Relaxed structures from a DFT study of Nb on Ru's site in Ru (P63/mmc)

They can include metastable forms and reference structures, such as a clean host or a free molecule. Learned potentials proposed many of the starting structures, and made any amorphous part.

A periodic cell (NbRu95), relaxed in PBEsol:
96
Lattice="10.764 0 0 -5.382 9.3219 0 0 0 12.7418" pbc="T T T"
Ru 5.386 1.549 1.057
Nb 0.004 1.555 1.056
Ru 2.728 1.559 1.057
Ru 8.044 1.559 1.057
Ru -1.362 3.912 1.057
Ru 1.369 3.912 1.057
Ru 4.038 3.884 1.057
Ru 6.733 3.884 1.057
Ru -2.682 6.219 1.057
Ru 0.003 6.216 1.057
Ru 2.689 6.219 1.057
Ru 5.386 6.218 1.057
Ru -4.02 8.516 1.057
Ru -1.342 8.546 1.056
Ru 1.349 8.546 1.057
Ru 4.027 8.516 1.057
Ru 1.365 0.769 3.2
Ru 4.04 0.779 3.186
Ru 6.731 0.779 3.186
Ru 9.406 0.769 3.2
Ru 0.003 3.127 3.2
Ru 2.692 3.107 3.18
Ru 5.386 3.109 3.18
Ru 8.079 3.107 3.18
Ru -1.343 5.439 3.186
Ru 1.35 5.439 3.186
Ru 4.041 5.439 3.179
Ru 6.73 5.439 3.18
Ru -2.688 7.769 3.186
Ru 0.004 7.77 3.183
Ru 2.696 7.769 3.186
Ru 5.386 7.772 3.18
Ru 0.004 1.555 5.296
Ru 2.699 1.56 5.313
Ru 5.386 1.556 5.307
Ru 8.073 1.56 5.313
Ru -1.348 3.887 5.312
Ru 1.355 3.887 5.312
Ru 4.04 3.886 5.302
Ru 6.731 3.886 5.302
Ru -2.688 6.215 5.307
Ru 0.004 6.218 5.306
Ru 2.695 6.215 5.307
Ru 5.386 6.216 5.302
Ru -4.035 8.54 5.313
Ru -1.34 8.545 5.306
Ru 1.347 8.545 5.306
Ru 4.042 8.54 5.312
Ru 1.347 0.779 7.427
Ru 4.043 0.778 7.428
Ru 6.728 0.778 7.427
Ru 9.424 0.779 7.428
Ru 0.004 3.106 7.428
Ru 2.696 3.109 7.428
Ru 5.386 3.11 7.428
Ru 8.076 3.109 7.428
Ru -1.343 5.442 7.427
Ru 1.35 5.442 7.428
Ru 4.041 5.438 7.427
Ru 6.73 5.438 7.428
Ru -2.686 7.767 7.428
Ru 0.004 7.769 7.428
Ru 2.693 7.767 7.428
Ru 5.386 7.768 7.428
Ru 2.699 1.56 9.543
Ru 5.386 1.556 9.548
Ru 8.073 1.56 9.543
Ru -1.348 3.887 9.543
Ru 1.355 3.887 9.543
Ru -2.688 6.215 9.548
Ru 0.004 6.218 9.55
Ru 2.695 6.215 9.548
Ru -4.035 8.54 9.543
Ru -1.34 8.545 9.549
Ru 1.347 8.545 9.55
Ru 4.042 8.54 9.543
Ru 0.004 1.555 9.559
Ru 4.04 3.886 9.553
Ru 6.731 3.886 9.553
Ru 5.386 6.216 9.553
Ru 1.365 0.769 11.655
Ru 4.04 0.779 11.67
Ru 6.731 0.779 11.669
Ru 9.406 0.769 11.656
Ru 0.004 3.127 11.655
Ru 2.692 3.107 11.675
Ru 5.386 3.109 11.676
Ru 8.079 3.107 11.675
Ru -1.343 5.439 11.669
Ru 1.35 5.439 11.669
Ru 4.041 5.439 11.675
Ru 6.73 5.439 11.676
Ru -2.689 7.769 11.669
Ru 0.003 7.77 11.672
Ru 2.696 7.769 11.669
Ru 5.385 7.772 11.675
